Relaxed structures: amorphous Zr30Ta29Ti21Hf20 oxide

A learned potential made each cell by melting and quenching, and DFT then relaxed it at 0 K.

A cell of the glass, with its volume free (Hf6O71Ta10Ti7Zr10), relaxed in r2SCAN+rVV10:
104
Lattice="10.8721 0 0 0 10.8721 0 0 0 10.8721" pbc="T T T"
O 4.475 10.077 0.076
O 0.707 6.398 0.212
Ta 3.357 2.908 0.295
Hf 2.512 9.359 0.345
O 8.019 3.588 0.44
Ti 9.849 6.668 0.465
O 7.843 10.684 0.463
O 10.232 0.592 0.729
Ta 8.509 1.685 0.707
O 4.939 3.87 0.691
Hf 4.569 5.95 0.663
Zr 6.231 9.431 0.949
O 1.657 2.61 1.13
O 6.598 5.707 1.062
O 9.364 8.319 1.354
O 4.097 1.57 1.464
O 4.851 7.905 1.607
O 1.675 10.725 1.82
O 7.041 2.082 2.003
O 9.702 2.55 2.015
O 9.215 5.833 2.058
O 2.153 8.272 2.099
Ta 0.483 1.498 2.165
Zr 7.761 4.301 2.391
O 5.857 10.824 2.477
O 3.928 5.743 2.63
O 7.097 8.741 2.739
Ta 5.27 1.959 2.898
Ta 3.732 7.668 3.148
Hf 8.734 7.545 3.262
O 5.967 3.789 3.388
O 3.646 3.058 3.52
O 1.193 5.095 3.49
O 10.743 8.108 3.63
Zr 1.372 9.565 3.608
O 0.005 0.277 3.678
O 1.01 2.447 3.817
O 7.255 5.938 3.809
O 3.701 9.481 3.82
O 8.006 0.749 4.139
Ta 6.815 10.174 4.085
O 8.585 3.565 4.231
Ti 2.284 3.819 4.33
Ti 5.073 5.28 4.306
Ti 0.5 6.436 4.449
O 5.218 0.995 4.564
O 4.884 7.137 4.571
O 2.157 7.506 4.554
O 2.42 0.395 4.784
O 9.518 6.293 4.845
O 8.319 9.031 4.816
O 3.521 5.098 5.308
Ti 0.803 1.117 5.426
Ti 8.591 1.985 5.411
Hf 8.022 4.957 5.534
O 5.742 9.607 5.554
Ta 4.002 10.445 5.625
O 6.028 4.969 5.909
O 0.145 10.195 5.917
O 10.283 2.305 6.102
O 1.884 2.971 6.071
O 1.11 5.734 6.084
O 2.887 9.131 6.438
O 7.564 3.009 6.467
Zr 2.935 6.976 6.515
Zr 9.153 9.592 6.642
O 8.166 0.573 6.781
O 9.406 4.862 7.042
O 4.242 3.146 7.189
Zr 0.411 4.147 7.186
O 4.879 6.935 7.221
O 10.43 8.055 7.192
O 4.079 0.604 7.258
O 1.495 0.753 7.254
O 7.805 8.354 7.632
Hf 5.07 4.857 7.704
Ta 2.77 2.156 7.758
Zr 1.08 9.613 8.02
O 3.034 5.404 8.071
O 7.318 5.999 8.111
Hf 9.373 6.642 8.202
O 1.968 7.684 8.246
Zr 7.325 1.83 8.251
O 5.114 9.253 8.303
Ta 6.206 7.72 8.477
O 1.401 3.143 8.633
O 0.338 5.664 8.615
O 10.006 10.247 8.553
O 6.352 3.594 8.803
Ti 4.49 10.709 9.12
O 6.074 0.743 9.245
O 2.636 10.284 9.258
O 3.566 1.902 9.584
O 5.343 5.996 9.566
Ta 1.96 6.201 9.579
O 8.688 1.829 9.661
O 9.5 7.847 9.797
O 9.068 5.53 10.032
Zr 7.165 4.947 10.105
O 6.688 8.191 10.254
O 0.751 9.246 10.332
Zr 9.668 9.709 10.525
O 3.139 7.416 10.594
O 2.886 4.805 10.662

A cell of the glass, with its volume free (Hf7O66Ta8Ti7Zr9), relaxed in r2SCAN+rVV10:
97
Lattice="10.753 0 0 0 10.753 0 0 0 10.753" pbc="T T T"
O 1.946 1.276 0.314
Hf 3.489 7.558 0.351
O 0.167 3.557 0.452
O 1.88 6.454 0.569
O 2.905 3.759 0.66
O 6.795 6.078 0.663
Zr 1.55 10.118 0.739
O 6.587 8.636 0.911
O 5.747 3.789 1.153
O 7.521 1.788 1.301
Ti 2.974 2.104 1.52
Hf 9.249 3.039 1.487
Zr 6.673 10.595 1.544
Hf 1.333 4.874 1.582
O 0.396 8.723 1.638
O 3.196 9.214 1.654
O 4.528 6.927 1.953
O 4.722 1.376 2.053
Ti 6.291 7.142 2.072
O 10.079 4.779 2.372
O 8.331 7.347 2.385
O 8.469 9.963 2.354
O 10.048 1.512 2.591
Ta 6.283 2.718 2.591
O 2.195 0.49 2.73
O 1.928 3.092 2.859
O 7.851 3.81 2.921
Ta 9.818 8.504 2.873
O 5.529 9.606 3
O 1.756 5.767 3.268
Ta 3.768 10.096 3.405
Zr 8.728 5.722 3.54
O 7.007 1.059 3.55
Ti 8.858 0.307 3.936
O 6.473 6.53 3.858
Zr 0.814 1.71 3.98
O 10.133 7.09 4.073
O 10.264 9.898 4.118
O 5.561 3.018 4.346
O 3.449 8.599 4.424
Hf 1.945 4.714 4.836
O 4.336 0.47 4.941
O 0.201 3.575 4.938
O 3.894 5.486 4.963
O 9.693 1.527 5.079
Zr 4.889 7.268 5.055
O 7.818 10.331 5.315
O 1.703 0.665 5.396
Zr 6.26 1.057 5.542
O 3.007 3.01 5.479
O 8.613 5.006 5.461
Hf 4.799 3.968 5.976
O 7.566 2.555 6.058
Ta 9.326 3.201 6.084
O 6.288 8.352 6.15
O 1.227 5.713 6.389
O 6.048 5.607 6.545
Ta 2.992 1.243 6.663
O 3.973 7.61 6.931
Ti 7.543 9.302 6.929
O 4.961 2.133 6.964
O 8.705 7.461 7.029
Ti 7.929 5.841 7.115
O 6.64 0.177 7.438
O 10.37 2.338 7.508
O 3.743 4.68 7.611
O 9.461 10.124 7.598
O 8.888 4.334 7.739
O 4.048 10.66 7.725
O 1.579 10.713 7.773
O 0.992 8.103 7.915
O 2.36 2.348 7.981
Zr 2.877 9.005 8.086
Ta 1.325 6.167 8.168
Hf 4.917 6.296 8.284
Ta 10.62 0.52 8.458
O 7.014 6.038 8.85
O 7.599 8.805 8.779
Ta 5.681 1.216 8.912
O 10.337 6.217 8.892
Zr 9.77 8.26 8.857
O 2.944 6.803 9.044
O 1.33 4.415 9.057
O 6.603 2.814 9.179
Hf 3.222 3.602 9.342
Zr 10.113 3.647 9.325
O 5.109 7.715 9.738
O 9.894 1.673 9.836
O 4.175 1.908 9.804
O 4.835 4.879 9.79
O 0.042 9.91 9.863
O 2.669 9.208 10.051
Ti 7.156 7.646 10.156
O 6.203 0.142 10.321
Ti 6.574 4.395 10.377
O 8.928 7.662 10.531
O 8.463 4.042 10.571

A cell of the glass, with its volume free (Hf6O69Ta10Ti6Zr10), relaxed in r2SCAN+rVV10:
101
Lattice="10.9612 0 0 0 10.9612 0 0 0 10.9612" pbc="T T T"
Ta 5.892 5.851 0.065
Ta 5.375 9.23 0.211
O 2.676 0.786 0.528
O 10.224 0.795 0.821
Zr 3.678 2.828 0.799
O 5.332 4.223 0.9
O 5.322 1.723 1.059
Ta 8.677 8.126 1.063
Zr 6.946 2.724 1.164
O 7.473 6.283 1.248
O 10.314 6.886 1.232
O 4.886 6.895 1.399
Ti 0.809 8.231 1.572
O 9.61 4.44 1.716
O 6.933 8.918 1.701
O 2.924 4.459 1.814
O 10.044 9.317 1.862
O 4.798 10.172 1.951
O 7.9 1.045 2.209
O 2.137 7.206 2.19
O 1.568 9.844 2.242
Ta 3.088 10.909 2.305
Ta 9.655 0.267 2.561
Ti 3.351 5.915 2.668
O 3.152 1.853 2.758
O 7.054 3.626 2.934
Ti 9.574 5.758 3
O 8.572 7.395 2.995
Hf 6.468 7.212 3.053
Zr 6.655 10.578 3.512
O 10.818 1.247 3.646
O 5.061 5.906 3.687
O 8.573 10.207 3.79
O 0.119 6.27 3.925
O 5.72 1.36 4.046
O 5.761 8.823 4.084
O 3.35 10.816 4.225
O 8.645 5.052 4.392
Ti 6.579 3.105 4.524
O 4.598 3.459 4.534
O 2.76 5.53 4.494
Ta 3.817 1.67 4.689
O 7.133 7.03 5.009
O 7.914 2.232 5.364
O 2.194 2.37 5.424
Ti 0.334 1.687 5.471
Ta 4.327 5.213 5.497
O 2.212 7.882 5.616
Ta 0.546 6.901 5.652
O 6.822 10.513 5.714
O 6.341 4.609 5.791
O 10.682 8.526 5.875
O 10.048 0.299 5.958
O 10.613 3.129 6.132
Ta 7.995 5.682 6.1
Zr 6.217 8.499 6.19
O 4.703 6.975 6.291
O 9.9 5.898 6.427
Hf 8.216 0.74 6.601
O 4.379 1.387 6.558
O 4.451 9.543 6.886
O 1.264 0.759 6.975
O 3.671 4.225 7.001
Ti 3.226 8.187 7.055
O 1.169 5.972 7.292
O 7.631 7.2 7.349
Zr 0.01 9.978 7.375
Zr 2.667 2.089 7.618
O 8.225 4.374 7.624
Zr 10.658 4.414 7.841
O 6.722 1.632 7.998
O 6.667 9.472 7.999
Hf 5.313 0.073 8.054
O 1.854 9.135 8.138
O 9.007 10.318 8.104
O 9.23 1.798 8.196
O 1.453 3.543 8.311
O 3.154 7.019 8.425
O 10.329 8.286 8.488
O 3.405 0.48 8.776
Hf 8.316 8.463 8.815
Ta 7.924 2.984 8.924
Hf 3.162 4.942 8.923
Zr 1.122 7.222 9.205
O 10.583 5.821 9.349
O 0.345 0.019 9.353
O 5.067 5.426 9.424
O 9.701 3.597 9.669
O 3.535 3.084 9.765
Zr 9.43 0.448 10.004
Zr 2.165 10.39 10.012
O 5.712 10.641 10.066
O 6.207 7.797 10.24
O 1.992 5.751 10.26
O 8.674 7.133 10.319
O 7.444 4.37 10.438
O 7.87 1.778 10.492
O 8.567 9.621 10.635
O 3.592 9.071 10.708
O 1.059 8.616 10.789
Hf 9.374 5.242 10.864

A cell of the glass, with its volume free (Hf6O69Ta10Ti7Zr9), relaxed in r2SCAN+rVV10:
101
Lattice="10.7555 0 0 0 10.7555 0 0 0 10.7555" pbc="T T T"
Ti 0.091 2.854 0.023
Hf 5.846 5.117 0.133
O 6.761 0.867 0.209
Zr 2.385 6.048 0.156
O 0.707 4.858 0.298
Hf 0.092 9.04 0.322
O 6.449 8.49 0.594
Zr 9.577 5.843 0.688
O 5.435 3.154 0.766
O 4.389 6.398 0.877
Ta 3.3 3.046 1.21
O 9.164 9.657 1.243
O 1.574 2.337 1.335
O 9.986 1.626 1.401
Zr 4.731 8.473 1.478
O 3.858 10.499 1.536
Zr 8.14 0.633 1.577
O 10.554 7.504 1.769
O 2.745 4.709 1.933
O 2.455 7.45 1.99
O 9.577 4.563 2.249
O 8.129 6.8 2.239
O 0.941 9.713 2.246
O 6.273 4.867 2.301
O 7.692 2.314 2.52
O 4.25 2.347 2.715
Ti 8.597 8.487 2.746
Zr 0.545 0.98 2.823
Ti 6.16 3.051 2.805
O 7.462 10.028 2.987
Zr 3.627 6.094 3.134
O 5.333 7.035 3.071
Ta 3.976 0.388 3.433
Ta 1.011 7.996 3.355
O 4.607 9.284 3.537
Ti 7.006 6.223 3.678
O 2.271 1.109 3.753
O 0.639 6.112 3.764
Ti 10.195 4.769 3.903
O 5.718 0.792 3.995
O 0.165 2.88 4.064
O 9.894 8.483 4.055
O 9.956 0.319 4.164
O 7.311 7.937 4.258
O 3.626 4.567 4.449
O 2.72 7.378 4.454
O 6.4 3.437 4.552
O 8.657 5.649 4.646
Hf 6.325 9.702 4.771
O 1.252 9.24 4.928
O 6.064 5.742 5.456
O 3.589 10.49 5.498
Ta 4.915 4.003 5.598
Ti 3.085 8.694 5.695
O 8.17 9.831 5.742
Ta 10.181 9.907 5.663
O 4.388 2.252 5.87
O 10.494 4.564 5.907
Ta 0.422 2.751 5.975
O 4.92 8.265 6.161
O 0.72 0.759 6.303
O 10.337 8.007 6.65
O 6.013 10.699 6.594
O 2.038 3.262 6.702
Hf 9.174 6.11 6.657
Hf 4.245 0.77 7.192
Zr 5.638 6.691 7.207
O 2.332 8.119 7.235
O 4.444 4.928 7.269
O 9.944 2.493 7.414
O 9.558 10.664 7.423
O 8.238 4.476 7.489
Ti 7.666 10.613 7.53
O 7.596 7.093 7.558
O 10.446 6.04 8.216
O 2.564 0.208 8.317
Ta 0.819 7.539 8.27
O 7.272 1.574 8.357
O 4.411 2.524 8.382
Zr 2.851 3.985 8.408
Zr 0.438 0.658 8.507
Ta 8.516 3.101 8.688
O 2.271 5.896 8.769
O 7.419 9.49 8.814
O 0.227 9.314 8.913
O 4.956 0.157 9.103
O 5.672 6.536 9.265
O 1.306 2.668 9.36
O 6.703 3.61 9.538
O 9.758 1.594 9.7
Hf 7.408 7.711 9.74
Ta 5.675 1.943 9.851
O 9.363 3.975 10.18
O 1.185 7.529 10.24
Ta 3.241 10.557 10.183
O 9.336 7.673 10.291
O 3.568 4.283 10.356
O 3.64 8.766 10.438
O 1.352 10.727 10.565
O 3.79 1.634 10.669
O 7.654 5.834 10.719

A cell of the glass, with its volume free (Hf7O68Ta8Ti7Zr10), relaxed in r2SCAN+rVV10:
100
Lattice="10.8546 0 0 0 10.8546 0 0 0 10.8546" pbc="T T T"
O 6.925 6.869 0.045
O 2.791 0.153 0.149
Zr 0.504 3.418 0.206
Ta 6.128 2.644 0.349
O 5.903 9.22 0.267
Zr 3.866 5.098 0.422
O 9.654 7.371 0.602
O 10.113 4.862 0.735
Zr 1.576 9.226 0.664
O 1.938 5.016 0.936
O 8.78 0.183 1.199
O 4.463 6.768 1.176
O 0.424 0.176 1.264
O 7.725 3.963 1.327
Zr 8.282 5.932 1.258
O 1.693 2.503 1.616
O 4.787 3.737 1.647
Hf 0.472 6.329 1.562
Ti 2.608 0.84 1.831
Ta 5.81 7.986 1.799
O 10.101 2.557 2.143
O 6.512 1.969 2.235
O 1.515 7.873 2.309
O 4.137 1.221 2.576
O 6.641 6.217 2.594
O 2.305 10.079 2.579
Ta 9.947 0.372 2.722
O 7.506 8.524 2.653
Ta 8.202 2.893 2.909
O 9.532 6.451 2.949
O 4.573 8.802 2.889
Ti 0.916 3.031 3.329
O 0.851 5.063 3.334
O 9.874 9.507 3.45
Ta 4.967 2.714 3.503
Ti 2.844 8.436 3.608
O 8.564 1.195 3.757
O 2.773 3.095 3.758
O 0.521 1.269 3.927
O 6.815 3.679 3.992
O 3.092 6.717 4.026
O 9.322 3.976 4.098
Ta 8.659 8.17 4.131
O 4.599 4.508 4.431
Hf 6.263 5.652 4.568
Hf 2.657 4.899 4.801
Ta 10.259 5.512 4.75
O 5.302 1.693 5.01
O 5.796 7.492 4.985
O 10.373 7.542 5
O 8.231 6.244 5.145
O 0.799 3.593 5.294
O 2.147 9.089 5.252
O 7.961 9.066 5.577
O 1.199 6.01 5.767
O 4.665 10.023 5.945
Zr 0.342 1.502 6.032
O 2.173 0.982 6.419
O 10.178 10.759 6.374
Zr 0.914 7.932 6.52
O 9.954 5.175 6.653
O 6.071 5.254 6.653
Hf 5.532 8.33 6.742
Ti 2.968 10.265 6.745
Hf 5.742 0.866 6.827
O 2.962 4.418 6.849
O 7.733 1.257 7.022
O 3.711 7.392 7.021
Zr 8.111 5.683 7.392
Zr 8.642 9.898 7.43
O 10.528 2.732 7.518
Zr 0.962 4.564 7.528
O 10.086 8.352 7.647
O 5.13 2.524 7.679
O 6.583 9.948 7.746
Zr 4.775 4.369 7.931
O 7.036 7.363 7.891
O 2.012 9.155 7.869
O 4.087 0.13 8.156
O 7.777 3.968 8.161
O 1.125 6.692 8.236
Hf 8.734 2.262 8.478
Ti 3.117 7.51 8.757
O 4.957 8.422 8.873
O 9.008 0.26 9
O 9.293 6.108 9.088
O 1.354 3.943 9.341
O 3.687 5.843 9.284
Ta 10.298 7.612 9.548
O 8.493 8.746 9.523
Ti 6.802 8.162 9.628
O 5.243 3.989 10.023
Hf 4.422 10.267 9.974
O 10.29 1.984 10.149
O 0.062 9.547 10.126
O 7.597 2.284 10.163
O 3.113 8.689 10.332
Ti 9.889 0.221 10.604
O 5.215 1.139 10.679
O 1.065 7.283 10.657

A cell of the glass, with its volume free (Hf6O69Ta10Ti6Zr10), relaxed in r2SCAN+rVV10:
101
Lattice="10.8814 0 0 0 10.8814 0 0 0 10.8814" pbc="T T T"
O 1.264 4.474 0.018
Ta 5.744 9.271 0.043
O 10.492 9.562 0.423
O 6.076 4.692 0.561
Ti 10.5 0.522 0.782
O 8.688 0.877 0.84
O 6.048 1.981 0.771
O 0.623 2.16 0.76
O 3.416 5.129 0.956
O 0.933 7.102 1.012
Ta 1.55 9.053 1.115
Hf 4.708 3.33 1.213
O 9.95 5.422 1.155
O 4.707 10.536 1.197
Zr 7.941 4.868 1.312
O 1.621 0.036 1.559
Ti 1.694 5.317 1.741
O 3.229 8.581 1.757
O 6.028 8.578 1.921
O 8.104 6.784 2.05
O 3.337 2.163 2.317
Hf 10.087 7.263 2.387
Ti 1.576 1.87 2.465
O 10.446 0.972 2.837
O 8.283 3.647 2.807
O 1.318 3.785 2.792
O 0.406 8.962 2.759
O 8.827 9.254 2.801
Ta 4.591 9.595 2.838
O 4.989 3.859 3.288
O 2.922 6.017 3.253
O 0.435 6.063 3.291
Hf 7.364 7.927 3.543
O 5.924 6.518 3.567
O 4.614 0.399 3.848
Ta 10.083 10.194 3.923
O 7.965 0.828 3.962
Zr 9.257 2.492 4.109
Ta 4.471 5.487 4.123
O 3.376 8.926 4.259
O 6.12 9.405 4.26
O 1.87 1.537 4.376
Zr 3.862 2.334 4.508
O 9.187 7.302 4.451
Zr 1.259 5.028 4.766
Ta 6.406 0.436 4.91
O 10.386 3.949 5.018
O 3.122 4.198 5.071
O 0.509 9.279 5.128
O 10.356 0.891 5.251
O 5.695 2.135 5.285
O 8.909 9.713 5.442
O 1.847 6.908 5.559
Ti 2.282 8.73 5.597
O 4.968 6.049 5.915
O 8.582 2.531 6.06
Zr 9.88 8.13 6.295
Zr 1.233 1.043 6.44
O 6.943 0.059 6.614
O 3.296 2.018 6.595
O 2.517 10.305 6.621
O 0.6 5.226 6.831
Zr 8.901 0.638 6.983
Hf 9.671 4.075 7.05
O 3.442 8.102 7.271
O 0.007 2.372 7.439
O 9.168 6.522 7.352
Ti 1.697 6.539 7.5
Ti 4.805 6.746 7.527
O 10.767 10.642 7.461
O 0.692 8.204 7.611
O 7.718 4.389 7.703
O 3.267 5.629 7.788
O 6.507 7.456 7.786
O 8.898 9.09 8.03
Ta 3.842 2.082 8.445
O 4.539 0.343 8.574
O 2.273 3.478 8.57
Zr 3.168 9.812 8.555
O 8.333 1.347 8.746
O 5.693 2.797 8.725
O 2.135 0.99 8.765
Ta 8.081 7.459 8.849
O 10.265 4.118 9.057
O 5.206 5.544 9.123
Ta 6.739 4.353 9.242
Hf 10.706 9.492 9.181
O 1.525 6.348 9.347
Zr 0.715 2.56 9.533
O 4.456 8.655 9.736
O 10.658 0.672 9.836
Hf 3.043 4.943 9.777
O 9.934 7.654 9.781
O 8.151 5.793 9.916
O 1.772 9.291 10.001
O 6.57 10.692 10.095
Zr 10.566 5.783 10.181
O 3.753 2.997 10.338
O 7.233 8.208 10.383
Ta 7.47 1.456 10.476
O 7.971 3.375 10.479
